Relaxed structures from a DFT study of Cl on O's site in amorphous In-Ga oxide (In:Ga = 1:5)

They can include metastable forms and reference structures, such as a clean host or a free molecule. Learned potentials proposed many of the starting structures, and made any amorphous part.

A periodic cell (ClGa60In12O107, charge +1), relaxed in r2SCAN:
180
Lattice="12.9771 0 0 0 12.9771 0 0 0 12.9771" pbc="T T T"
Ga 7.887 2.046 0.013
O 6.428 3.26 0.056
O 11.235 5.34 0.104
Ga 11.42 7.276 0.143
Ga 2.67 8.243 0.089
Ga 8.288 9.36 0.093
O 12.319 10.045 0.078
O 4.148 4.432 0.189
Cl 12.2 2.188 0.412
In 10.777 11.42 0.435
Ga 12.91 4.407 0.516
Ga 5.076 5.947 0.639
O 8.393 5.692 0.714
O 2.142 12.657 0.656
O 5.004 12.231 0.847
O 9.428 2.788 0.924
O 3.402 6.785 0.938
O 9.96 8.074 0.905
O 1.568 3.438 0.98
Ga 9.822 4.59 1.127
In 7.321 12.108 1.133
O 3.987 1.715 1.168
Ga 2.556 5.069 1.183
O 7.443 8.166 1.32
O 12.632 7.708 1.528
O 1.941 9.325 1.473
O 8.957 10.597 1.482
Ga 5.58 2.579 1.559
O 4.751 9.513 1.629
O 6.998 1.256 1.678
Ga 0.022 9.586 1.781
Ga 8.884 7.019 2.013
O 10.736 12.797 2.035
Ga 2.569 2.433 2.114
Ga 10.348 1.635 2.178
O 12.614 4.875 2.28
O 5.68 6.376 2.311
Ga 5.93 8.275 2.298
O 0.286 11.467 2.356
Ga 1.783 12.454 2.425
O 3.341 4.018 2.746
Ga 3.251 9.743 2.668
Ga 4.855 12.376 2.697
O 9.722 5.376 2.835
O 6.305 3.591 2.935
Ga 12.965 6.601 2.941
O 11.32 10.078 2.945
O 6.503 11.57 2.989
Ga 9.51 9.748 3.075
O 1.863 6.173 3.16
O 3.245 11.528 3.156
O 1.82 1.15 3.276
O 11.726 2.095 3.387
Ga 11.748 11.878 3.446
O 9.175 1.979 3.624
O 9.039 8.019 3.599
O 4.996 0.892 3.717
Ga 5.877 5.176 3.748
In 7.126 1.875 3.891
O 0.676 8.497 3.946
In 12.412 3.931 4.116
O 6.247 8.62 4.05
O 3.553 8.657 4.133
Ga 2.701 4.815 4.329
Ga 2.159 7.518 4.449
O 12.214 6.038 4.545
O 8.818 10.656 4.548
O 7.377 5.923 4.611
Ga 7.183 11.513 4.7
O 1.392 3.543 4.804
In 9.245 4.907 4.837
Ga 10.534 1.64 4.894
O 4.451 5.259 4.884
Ga 7.651 7.747 4.859
O 10.891 12.789 4.851
O 12.938 11.354 4.988
Ga 1.499 1.7 5.087
O 7.458 0.295 5.222
Ga 12.94 9.561 5.256
Ga 4.959 9.126 5.391
Ga 4.744 1.104 5.523
O 5.81 2.59 5.531
O 10.85 3.503 5.486
O 5.85 10.747 5.677
O 2.259 6.248 5.783
O 11.459 8.655 5.971
O 0.013 1.235 6.056
O 2.97 1.293 6.079
O 8.353 3.532 6.112
Ga 11.691 6.818 6.109
Ga 12.025 12.35 6.299
O 8.126 8.522 6.409
O 10.103 5.973 6.529
O 5.483 7.744 6.541
O 3.653 9.982 6.538
In 9.337 10.139 6.551
O 9.904 1.346 6.739
Ga 8.204 0.614 6.898
Ga 6.739 3.256 6.943
In 4.347 6.066 6.853
O 0.883 9.515 6.896
O 4.992 0.059 7.003
Ga 10.043 3.15 7.224
O 11.023 10.99 7.201
Ga 4.768 11.256 7.296
O 8.198 11.83 7.339
O 12.802 6.466 7.521
O 5.761 4.622 7.726
Ga 1.57 6.029 7.726
Ga 2.502 9.235 7.699
Ga 3.302 0.813 7.947
O 3.004 4.773 7.918
Ga 0.024 1.547 7.968
O 7.295 1.8 8.027
O 2.733 7.434 8.102
In 6.863 8.381 8.121
In 12.103 9.432 8.057
O 12.584 12.708 8.06
O 11.811 2.981 8.169
Ga 9.777 6.081 8.377
O 5.842 10.321 8.495
O 1.767 1.837 8.566
O 9.191 4.059 8.615
O 8.103 6.71 8.591
O 3.265 12.055 8.619
O 4.498 2.005 8.716
O 10.737 7.896 8.786
O 8.48 9.71 8.947
Ga 7.395 11.197 8.863
Ga 4.029 3.741 9.057
In 6.735 5.446 9.437
O 5.643 7.269 9.46
O 0.362 8.581 9.527
O 2.921 9.5 9.498
O 11.129 5.513 9.636
Ga 12.259 6.988 9.683
Ga 11.907 12.285 9.74
Ga 11.886 3.859 9.803
O 1.017 6.105 9.751
In 6.25 1.426 9.867
Ga 2.097 7.83 10.049
O 11.64 10.466 10.026
O 7.291 12.488 10.141
O 12.754 1.102 10.168
O 5.524 3.943 10.249
Ga 2.863 11.193 10.213
O 10.266 0.142 10.299
Ga 1.56 2.182 10.417
Ga 8.976 3.511 10.389
In 9.866 9.053 10.398
O 2.984 3.587 10.689
O 0.451 3.674 10.779
O 10.654 3.005 10.943
O 8.216 5.105 10.92
O 3.245 6.567 10.921
O 1.103 11.24 10.946
O 7.938 2.154 11.04
Ga 4.834 7.497 11.048
Ga 1.877 5.099 11.079
Ga 8.808 12.389 11.179
Ga 0.004 9.589 11.285
Ga 11.342 1.329 11.364
O 11.616 7.913 11.388
O 2.19 0.863 11.493
O 4.967 1.448 11.582
O 8.382 8.138 11.607
O 3.974 11.613 11.625
O 1.435 8.437 11.772
O 9.432 10.696 11.821
Ga 4.858 3.301 11.866
Ga 7.9 6.449 12.121
O 4.239 8.879 12.118
O 6.013 6.534 12.169
Ga 0.945 12.619 12.202
O 12.046 12.688 12.219
Ga 3.791 0.334 12.61
O 6.821 10.54 12.737
O 8.623 0.234 12.828
O 1.212 5.575 12.764
Ga 4.976 10.497 12.809

A periodic cell (ClGa60In12O107, charge +1), relaxed in HSE06:
180
Lattice="12.9771 0 0 0 12.9771 0 0 0 12.9771" pbc="T T T"
Ga 7.889 2.03 0.002
O 6.441 3.232 0.055
Ga 2.66 8.234 0.1
Ga 8.283 9.354 0.111
O 12.311 10.043 0.083
O 4.188 4.426 0.155
O 11.243 5.34 0.169
Ga 11.424 7.278 0.178
Cl 12.156 2.209 0.421
In 10.78 11.416 0.444
Ga 12.913 4.392 0.521
Ga 5.06 5.963 0.645
O 2.123 12.706 0.65
O 8.399 5.702 0.713
O 1.581 3.359 0.838
O 5.003 12.225 0.847
O 9.406 2.783 0.929
O 3.366 6.742 0.914
O 9.969 8.073 0.938
Ga 9.8 4.581 1.134
Ga 2.568 4.99 1.054
In 7.311 12.096 1.134
O 3.998 1.71 1.159
O 7.452 8.169 1.349
O 1.944 9.316 1.489
O 8.954 10.597 1.482
Ga 5.589 2.556 1.552
O 12.64 7.715 1.556
O 4.746 9.498 1.641
O 6.994 1.238 1.687
Ga 0.024 9.594 1.781
Ga 8.892 7.015 2.025
O 10.73 12.797 2.034
Ga 2.542 2.414 2.052
Ga 10.329 1.628 2.178
O 12.764 4.867 2.294
O 5.665 6.383 2.312
Ga 5.936 8.28 2.316
O 0.29 11.465 2.367
Ga 1.779 12.46 2.412
O 3.249 4.036 2.667
Ga 3.251 9.743 2.68
Ga 4.853 12.375 2.691
O 9.713 5.36 2.841
O 6.276 3.573 2.935
O 11.312 10.091 2.929
Ga 0.048 6.609 2.957
O 6.497 11.564 2.985
Ga 9.512 9.743 3.07
O 3.24 11.535 3.131
O 1.896 6.252 3.242
O 1.819 1.164 3.256
O 11.696 2.132 3.372
Ga 11.745 11.878 3.441
O 9.156 1.959 3.621
O 9.04 8.019 3.608
O 5.002 0.877 3.722
Ga 5.889 5.174 3.73
In 7.117 1.851 3.879
O 0.689 8.519 4.002
In 12.414 3.939 4.113
O 6.243 8.603 4.07
O 3.558 8.695 4.163
Ga 2.691 4.84 4.271
O 12.198 6.037 4.519
Ga 2.173 7.564 4.523
O 8.811 10.647 4.545
O 7.381 5.924 4.601
Ga 7.173 11.5 4.693
O 1.399 3.57 4.793
In 9.253 4.922 4.849
O 4.446 5.21 4.847
O 10.901 12.81 4.838
Ga 10.522 1.656 4.88
Ga 7.658 7.748 4.864
O 12.917 11.354 4.989
Ga 1.527 1.729 5.067
O 7.452 0.277 5.218
Ga 12.942 9.575 5.296
Ga 4.962 9.119 5.418
Ga 4.752 1.106 5.522
O 5.843 2.569 5.527
O 10.851 3.509 5.478
O 5.846 10.741 5.679
O 2.32 6.285 5.835
O 0.044 1.25 6.023
O 11.477 8.641 5.995
O 2.986 1.319 6.072
O 8.368 3.557 6.12
Ga 11.712 6.807 6.098
Ga 12.005 12.346 6.284
O 8.114 8.541 6.413
O 10.115 5.983 6.525
In 9.33 10.147 6.542
O 5.468 7.723 6.562
O 3.657 9.974 6.57
O 9.887 1.353 6.716
In 4.367 6.018 6.805
Ga 8.201 0.602 6.886
Ga 6.759 3.25 6.938
O 0.874 9.565 6.939
O 4.975 0.051 6.995
Ga 10.04 3.148 7.214
O 11.025 10.966 7.189
Ga 4.77 11.253 7.304
O 8.215 11.825 7.35
O 12.819 6.45 7.495
O 5.786 4.62 7.707
Ga 1.588 6.059 7.731
Ga 2.491 9.261 7.735
Ga 3.312 0.814 7.94
Ga 0.038 1.566 7.907
O 3.031 4.804 7.939
O 7.293 1.786 8.016
O 12.522 12.755 8.028
In 6.866 8.373 8.128
In 12.089 9.412 8.073
O 11.809 2.966 8.154
O 2.698 7.473 8.159
Ga 9.787 6.086 8.371
O 5.857 10.318 8.483
O 1.76 1.819 8.553
O 9.21 4.052 8.617
O 8.104 6.695 8.561
O 3.271 12.067 8.633
O 4.505 2.005 8.716
O 10.736 7.894 8.82
Ga 7.405 11.185 8.865
O 8.475 9.697 8.975
Ga 4.027 3.737 9.062
In 6.736 5.453 9.418
O 5.685 7.283 9.5
O 2.899 9.526 9.529
O 11.133 5.509 9.626
O 0.337 8.587 9.559
Ga 12.243 6.994 9.743
Ga 11.873 12.302 9.698
Ga 11.875 3.849 9.779
O 0.994 6.115 9.755
In 6.261 1.411 9.854
O 11.643 10.488 10.023
Ga 2.084 7.84 10.059
O 7.299 12.482 10.133
O 12.759 1.05 10.194
O 5.519 3.966 10.236
Ga 2.859 11.216 10.23
O 10.26 0.139 10.319
Ga 1.56 2.17 10.399
Ga 8.976 3.516 10.386
In 9.867 9.059 10.419
O 2.971 3.583 10.666
O 0.446 3.652 10.728
O 10.654 2.992 10.925
O 8.201 5.11 10.91
O 3.235 6.57 10.916
O 7.929 2.165 11.028
Ga 1.861 5.084 11.036
O 1.11 11.242 10.98
Ga 4.822 7.49 11.057
Ga 8.804 12.378 11.185
Ga 0.016 9.612 11.292
Ga 11.348 1.32 11.368
O 11.598 7.901 11.417
O 2.202 0.851 11.466
O 4.976 1.447 11.562
O 8.404 8.134 11.636
O 3.978 11.613 11.636
Ga 4.902 3.293 11.849
O 1.425 8.435 11.787
O 9.436 10.699 11.832
Ga 7.89 6.447 12.12
O 4.23 8.869 12.138
O 6.009 6.554 12.193
Ga 0.929 12.649 12.19
O 12.037 12.716 12.282
Ga 3.792 0.334 12.6
O 1.202 5.541 12.726
O 8.585 0.226 12.822
Ga 4.972 10.489 12.815
O 6.815 10.529 12.752

A periodic cell (Ga60In12O108), relaxed in r2SCAN:
180
Lattice="12.9771 0 0 0 12.9771 0 0 0 12.9771" pbc="T T T"
Ga 7.923 2.009 0.052
O 6.473 3.23 0.05
Ga 11.454 7.223 0.131
Ga 2.647 8.2 0.107
Ga 8.325 9.33 0.117
O 12.36 9.994 0.131
O 4.177 4.345 0.169
O 11.259 5.296 0.153
O 11.977 2.378 0.287
Ga 12.844 4.072 0.414
In 10.835 11.372 0.478
O 1.565 3.13 0.648
Ga 4.992 5.926 0.65
O 2.178 12.699 0.681
O 8.384 5.669 0.753
O 9.448 2.749 0.941
Ga 2.474 4.867 0.949
O 3.281 6.653 0.865
O 9.996 8.052 0.888
O 5.034 12.186 0.877
Ga 9.819 4.552 1.121
O 4.013 1.659 1.175
In 7.329 12.071 1.162
O 7.489 8.14 1.358
Ga 5.573 2.561 1.517
O 12.652 7.668 1.538
O 1.97 9.305 1.481
O 8.978 10.584 1.505
O 6.986 1.238 1.719
Ga 10.936 1.697 1.68
O 4.768 9.471 1.656
Ga 0.056 9.549 1.877
Ga 2.492 2.333 1.983
Ga 8.959 6.996 2.026
O 10.788 12.856 2.001
O 12.87 4.674 2.225
O 5.602 6.389 2.302
Ga 5.97 8.258 2.321
O 0.311 11.447 2.406
Ga 1.81 12.414 2.433
O 3.066 4.016 2.601
Ga 3.264 9.699 2.701
Ga 4.874 12.338 2.723
O 9.844 5.39 2.806
Ga 0.042 6.43 2.802
O 6.143 3.579 2.926
O 11.31 10.127 2.932
O 6.518 11.523 3.018
Ga 9.521 9.739 3.102
O 1.867 6.311 3.233
O 3.263 11.492 3.174
O 1.803 1.135 3.259
O 11.638 2.19 3.297
Ga 11.742 11.935 3.441
O 9.09 8 3.615
Ga 5.839 5.188 3.718
O 4.992 0.846 3.755
In 7.072 1.869 3.857
O 8.98 2.584 3.857
O 0.746 8.77 3.953
O 6.287 8.555 4.081
In 12.427 3.938 4.152
Ga 2.643 4.87 4.229
O 3.582 8.631 4.167
O 7.387 5.86 4.526
O 12.277 6.068 4.469
Ga 2.075 7.621 4.518
O 8.84 10.632 4.579
Ga 10.379 1.741 4.734
In 9.177 4.656 4.695
Ga 7.207 11.486 4.73
O 1.412 3.576 4.844
O 4.391 5.203 4.831
O 10.803 12.91 4.769
Ga 7.709 7.665 4.859
O 12.831 11.482 5.033
Ga 1.557 1.724 5.057
O 7.519 0.284 5.17
Ga 12.924 9.694 5.301
Ga 4.984 9.079 5.408
O 10.902 3.485 5.515
Ga 4.762 1.087 5.552
O 5.84 2.566 5.559
O 5.863 10.711 5.689
O 2.261 6.319 5.817
O 0.047 1.282 5.989
Ga 11.665 6.849 6.03
O 11.459 8.709 5.957
O 2.99 1.283 6.09
O 8.366 3.703 6.345
Ga 11.856 12.495 6.295
O 8.12 8.476 6.412
O 10.107 5.972 6.459
O 5.479 7.69 6.566
O 3.674 9.948 6.568
In 9.363 10.064 6.569
O 9.885 1.357 6.701
In 4.308 6.028 6.806
Ga 8.215 0.589 6.876
O 0.88 9.643 6.939
O 5.008 0.024 7.018
Ga 6.738 3.235 6.987
Ga 10.04 3.146 7.239
O 10.99 11.048 7.199
Ga 4.793 11.221 7.309
O 8.183 11.798 7.305
O 12.79 6.532 7.457
O 5.704 4.592 7.748
Ga 1.548 6.063 7.701
Ga 2.49 9.267 7.74
Ga 0.071 1.645 7.837
O 2.977 4.78 7.918
Ga 3.32 0.787 7.965
O 7.295 1.751 8.029
O 2.696 7.465 8.136
In 6.871 8.348 8.134
In 12.108 9.531 8.103
O 12.404 12.901 8.061
O 11.837 3.004 8.156
Ga 9.791 6.03 8.301
O 5.871 10.3 8.513
O 1.765 1.795 8.562
O 8.13 6.68 8.581
O 3.275 12.034 8.644
O 4.513 1.986 8.719
O 9.266 4.038 8.7
O 10.754 7.973 8.773
O 8.506 9.688 8.942
Ga 7.432 11.179 8.863
Ga 4.057 3.74 9.024
In 6.771 5.418 9.434
O 5.686 7.247 9.503
O 0.367 8.622 9.546
O 2.935 9.502 9.539
O 11.147 5.552 9.587
Ga 12.249 7.035 9.644
O 0.985 6.11 9.714
Ga 11.871 3.88 9.785
Ga 11.873 12.423 9.772
In 6.298 1.397 9.874
O 11.685 10.577 10.048
Ga 2.092 7.819 10.052
O 7.373 12.47 10.14
O 5.559 3.911 10.234
Ga 2.89 11.193 10.262
O 12.853 1.023 10.395
Ga 1.592 2.13 10.423
In 9.876 9.04 10.424
O 10.35 0.244 10.523
Ga 9.019 3.499 10.462
O 2.997 3.564 10.646
O 0.457 3.629 10.715
O 3.233 6.52 10.888
O 10.712 3.031 10.963
Ga 1.838 5.051 10.999
O 8.206 5.089 10.962
O 7.971 2.129 11.065
Ga 4.819 7.45 11.06
O 1.165 11.211 11.053
Ga 8.866 12.406 11.224
Ga 0.036 9.609 11.321
O 2.31 0.795 11.445
O 11.613 7.911 11.385
O 5.035 1.408 11.589
Ga 11.514 1.453 11.645
O 8.376 8.113 11.624
O 4.044 11.573 11.647
Ga 4.92 3.261 11.837
O 1.419 8.375 11.784
O 9.47 10.681 11.846
Ga 7.873 6.43 12.164
O 5.984 6.506 12.212
O 4.23 8.822 12.154
Ga 0.976 12.667 12.213
O 12.129 12.79 12.522
Ga 3.843 0.296 12.619
O 1.115 5.402 12.698
Ga 4.998 10.438 12.84
O 6.84 10.488 12.77
O 8.59 0.202 12.872

A periodic cell (Ga60In12O108), relaxed in HSE06:
180
Lattice="12.9771 0 0 0 12.9771 0 0 0 12.9771" pbc="T T T"
Ga 7.929 2.005 0.052
O 6.477 3.212 0.064
O 4.183 4.348 0.147
Ga 2.643 8.199 0.109
Ga 8.318 9.325 0.135
O 12.355 10.007 0.124
O 11.254 5.298 0.182
Ga 11.444 7.221 0.153
O 11.963 2.396 0.279
Ga 12.838 4.077 0.434
In 10.839 11.381 0.469
Ga 4.976 5.931 0.649
O 1.554 3.122 0.657
O 8.39 5.676 0.742
O 2.17 12.721 0.673
O 9.447 2.745 0.943
Ga 2.478 4.843 0.919
O 3.263 6.64 0.855
O 9.995 8.049 0.914
O 5.036 12.188 0.873
Ga 9.807 4.55 1.129
O 4.019 1.661 1.166
In 7.325 12.065 1.158
O 7.487 8.142 1.379
Ga 5.583 2.539 1.528
O 1.968 9.292 1.494
O 8.98 10.587 1.499
O 12.65 7.675 1.552
O 6.992 1.227 1.731
Ga 10.944 1.694 1.672
O 4.765 9.463 1.662
Ga 0.052 9.557 1.859
Ga 2.497 2.327 1.974
Ga 8.953 6.991 2.033
O 10.802 12.854 1.994
O 12.882 4.689 2.233
O 5.593 6.386 2.299
Ga 5.966 8.254 2.332
O 0.32 11.44 2.416
Ga 1.812 12.415 2.42
O 3.067 4.013 2.578
Ga 3.264 9.698 2.705
Ga 4.876 12.337 2.716
O 9.807 5.381 2.812
Ga 0.059 6.443 2.816
O 6.142 3.563 2.932
O 11.309 10.131 2.916
O 6.518 11.523 3.008
Ga 9.524 9.735 3.091
O 3.264 11.495 3.152
O 1.814 1.133 3.252
O 11.623 2.21 3.286
O 1.876 6.312 3.256
Ga 11.745 11.924 3.438
O 9.084 8.005 3.616
Ga 5.85 5.182 3.705
O 4.998 0.837 3.754
In 7.077 1.856 3.86
O 8.969 2.582 3.876
O 0.756 8.745 3.996
In 12.428 3.942 4.146
O 6.278 8.534 4.094
Ga 2.652 4.858 4.205
O 3.585 8.645 4.176
O 7.388 5.86 4.525
O 12.269 6.058 4.461
Ga 2.098 7.617 4.536
O 8.835 10.627 4.569
Ga 10.381 1.744 4.728
In 9.172 4.648 4.7
Ga 7.199 11.476 4.718
O 1.414 3.574 4.818
O 4.397 5.178 4.814
O 10.825 12.92 4.762
Ga 7.714 7.664 4.862
Ga 1.57 1.727 5.048
O 12.817 11.46 5.031
O 7.513 0.268 5.169
Ga 12.934 9.68 5.328
Ga 4.984 9.069 5.424
Ga 4.766 1.09 5.546
O 10.904 3.485 5.503
O 5.862 2.55 5.559
O 5.858 10.705 5.68
O 2.303 6.328 5.833
O 0.072 1.268 5.979
Ga 11.677 6.834 6.031
O 11.474 8.691 5.973
O 3.002 1.306 6.085
Ga 11.858 12.476 6.287
O 8.373 3.715 6.353
O 8.112 8.494 6.41
O 10.115 5.969 6.46
O 5.466 7.679 6.586
O 3.675 9.944 6.582
In 9.358 10.074 6.553
O 9.868 1.363 6.681
In 4.328 5.994 6.776
Ga 8.212 0.581 6.869
O 4.992 0.019 7.004
Ga 6.75 3.229 6.986
O 0.869 9.674 6.973
Ga 10.043 3.142 7.229
O 10.992 11.024 7.186
Ga 4.797 11.218 7.304
O 8.198 11.794 7.313
O 12.807 6.509 7.438
O 5.723 4.587 7.741
Ga 1.562 6.083 7.702
Ga 0.072 1.641 7.815
Ga 2.482 9.286 7.756
O 3.001 4.806 7.93
Ga 3.33 0.789 7.959
O 7.29 1.739 8.023
O 12.364 12.918 8.049
O 11.836 2.994 8.139
In 6.878 8.345 8.137
In 12.095 9.516 8.114
O 2.668 7.493 8.162
Ga 9.791 6.022 8.295
O 5.884 10.301 8.496
O 1.76 1.777 8.55
O 8.126 6.666 8.556
O 4.52 1.988 8.722
O 9.286 4.03 8.698
O 3.283 12.045 8.651
O 10.755 7.977 8.803
Ga 7.439 11.172 8.864
Ga 4.053 3.739 9.033
O 8.496 9.678 8.967
In 6.762 5.43 9.423
O 5.72 7.265 9.534
O 11.149 5.552 9.573
O 0.345 8.63 9.571
O 2.917 9.521 9.552
O 0.97 6.127 9.724
Ga 12.234 7.042 9.697
Ga 11.862 3.877 9.759
Ga 11.86 12.432 9.762
In 6.306 1.389 9.871
O 11.69 10.592 10.046
Ga 2.078 7.83 10.058
O 7.383 12.471 10.131
O 5.545 3.941 10.235
Ga 2.89 11.208 10.266
O 12.858 1.002 10.402
Ga 1.593 2.133 10.404
In 9.872 9.044 10.439
O 10.351 0.246 10.537
Ga 9.017 3.508 10.457
O 2.977 3.571 10.624
O 0.452 3.622 10.67
O 10.711 3.03 10.946
O 8.192 5.098 10.946
O 3.223 6.537 10.889
Ga 1.822 5.048 10.979
O 7.96 2.149 11.062
Ga 4.81 7.452 11.067
O 1.171 11.227 11.063
Ga 8.866 12.405 11.224
Ga 0.048 9.634 11.319
O 2.31 0.811 11.443
O 11.593 7.9 11.407
O 5.038 1.417 11.575
Ga 11.52 1.461 11.637
O 8.392 8.114 11.649
O 4.045 11.579 11.651
Ga 4.955 3.263 11.839
O 1.414 8.389 11.792
O 9.477 10.692 11.847
Ga 7.864 6.431 12.159
O 5.978 6.521 12.227
O 4.226 8.826 12.165
Ga 0.971 12.691 12.202
O 12.129 12.811 12.539
Ga 3.842 0.303 12.61
O 1.113 5.375 12.682
Ga 4.996 10.44 12.843
O 6.837 10.483 12.782
O 8.56 0.2 12.864

A periodic cell (ClGa60In12O107, charge -1), relaxed in r2SCAN:
180
Lattice="12.9771 0 0 0 12.9771 0 0 0 12.9771" pbc="T T T"
O 6.308 3.221 0.002
O 4.1 4.463 0.134
Ga 2.677 8.26 0.099
Ga 8.312 9.364 0.132
O 12.323 10.101 0.099
Cl 12.288 2.19 0.248
O 11.247 5.335 0.177
Ga 11.419 7.233 0.189
Ga 12.881 4.411 0.526
In 10.785 11.515 0.474
O 2.14 12.661 0.642
Ga 5.041 5.942 0.656
O 8.447 5.669 0.805
O 5.017 12.241 0.825
O 1.579 3.404 0.898
O 3.365 6.786 0.945
O 10.012 8.092 0.994
Ga 2.532 5.046 1.107
In 7.349 12.143 1.115
O 3.98 1.708 1.15
Ga 9.806 4.295 1.161
O 7.499 8.174 1.375
Ga 5.584 2.549 1.55
O 12.671 7.728 1.54
O 1.949 9.358 1.473
O 8.982 10.634 1.485
O 4.762 9.506 1.632
O 7.051 1.296 1.655
Ga 0.014 9.617 1.794
Ga 2.557 2.442 2.079
Ga 8.981 6.941 2.066
O 10.778 12.937 2.055
Ga 10.454 1.955 2.245
O 12.793 4.872 2.318
O 5.65 6.382 2.321
Ga 5.96 8.272 2.295
O 0.286 11.497 2.368
Ga 1.786 12.47 2.417
O 3.293 4.044 2.708
Ga 3.261 9.749 2.669
Ga 4.867 12.374 2.672
O 6.293 3.594 2.911
O 9.765 5.355 2.908
Ga 0.046 6.62 2.947
Ga 9.536 9.715 3.039
O 11.333 10.116 2.96
O 6.515 11.573 2.958
O 3.255 11.541 3.139
O 1.91 6.256 3.222
O 1.837 1.168 3.261
Ga 11.72 11.958 3.433
O 11.865 2.056 3.557
O 9.072 8.007 3.632
O 5.013 0.905 3.667
Ga 5.87 5.172 3.744
O 9.214 2.074 3.759
In 7.173 1.881 3.862
O 0.691 8.553 3.963
O 6.253 8.607 4.055
O 3.562 8.688 4.146
In 12.386 3.981 4.157
Ga 2.684 4.844 4.301
Ga 2.158 7.576 4.512
O 8.822 10.644 4.501
O 7.351 5.909 4.633
O 12.255 6.087 4.553
Ga 7.192 11.498 4.673
O 1.391 3.584 4.828
In 9.237 4.866 4.857
O 4.434 5.241 4.875
Ga 7.664 7.728 4.854
O 10.854 12.77 4.905
Ga 10.588 1.646 4.976
O 12.945 11.383 4.982
Ga 1.46 1.732 5.06
O 7.462 0.279 5.184
Ga 12.914 9.597 5.255
Ga 4.967 9.129 5.391
Ga 4.732 1.131 5.466
O 5.82 2.601 5.479
O 10.854 3.526 5.561
O 5.818 10.772 5.629
O 2.28 6.297 5.827
O 2.962 1.328 6.028
O 11.424 8.684 5.956
O 0.029 1.2 6.073
Ga 11.665 6.839 6.109
O 8.347 3.566 6.196
Ga 12.038 12.338 6.31
O 8.086 8.57 6.388
O 10.092 6.002 6.533
O 3.638 9.992 6.533
In 9.39 10.111 6.471
O 5.459 7.749 6.553
O 9.913 1.347 6.803
In 4.339 6.06 6.839
O 4.957 0.071 6.946
Ga 8.227 0.581 6.855
Ga 6.713 3.225 6.934
O 0.865 9.518 6.899
O 11.021 10.985 7.223
Ga 10.005 3.157 7.305
Ga 4.759 11.27 7.27
O 8.213 11.784 7.275
O 12.802 6.528 7.508
O 5.727 4.595 7.716
Ga 1.562 6.07 7.736
Ga 2.49 9.253 7.704
Ga 3.305 0.837 7.896
O 7.239 1.721 7.936
O 2.985 4.799 7.926
Ga 0.032 1.515 7.981
O 11.879 2.999 8.078
O 2.733 7.464 8.133
In 6.864 8.368 8.122
In 12.092 9.419 8.078
O 12.634 12.654 8.06
Ga 9.757 5.994 8.396
O 5.841 10.323 8.443
O 1.786 1.827 8.537
O 8.088 6.686 8.473
O 3.291 12.088 8.617
O 4.502 2.041 8.657
O 9.208 4.084 8.715
O 10.734 7.912 8.824
Ga 7.414 11.169 8.808
Ga 4.056 3.781 9.03
O 8.457 9.675 8.988
In 6.79 5.415 9.406
O 5.68 7.256 9.486
O 0.369 8.596 9.549
O 2.915 9.533 9.497
O 11.167 5.529 9.635
Ga 11.926 3.874 9.698
O 1.019 6.135 9.746
Ga 12.252 7.016 9.725
Ga 11.939 12.251 9.744
In 6.214 1.363 9.778
O 11.638 10.446 10.046
O 12.787 1.069 10.119
Ga 2.107 7.852 10.061
O 7.285 12.437 10.095
Ga 2.857 11.223 10.206
O 10.278 0.093 10.255
O 5.475 4.042 10.255
Ga 1.577 2.171 10.385
In 9.858 9.046 10.435
O 10.725 2.913 10.684
O 2.996 3.569 10.677
O 0.493 3.681 10.667
O 7.8 2.145 10.845
Ga 9.012 3.568 10.752
O 8.245 5.248 10.89
O 3.245 6.573 10.923
O 1.095 11.253 10.934
Ga 1.871 5.087 11.046
Ga 4.857 7.463 11.066
Ga 8.81 12.357 11.13
Ga 11.345 1.321 11.291
Ga 12.967 9.594 11.317
O 11.632 7.915 11.437
O 2.194 0.847 11.466
O 4.922 1.426 11.509
O 3.974 11.599 11.623
O 8.418 8.125 11.682
Ga 4.787 3.288 11.815
O 1.447 8.465 11.783
O 9.45 10.703 11.841
O 4.25 8.871 12.117
Ga 7.916 6.434 12.232
O 6.023 6.568 12.242
Ga 0.938 12.633 12.193
O 12.043 12.684 12.169
Ga 3.791 0.33 12.588
O 8.56 0.248 12.739
O 9.166 3.246 12.708
O 1.19 5.56 12.725
Ga 7.789 2.049 12.786
Ga 4.993 10.489 12.805
O 6.834 10.533 12.758
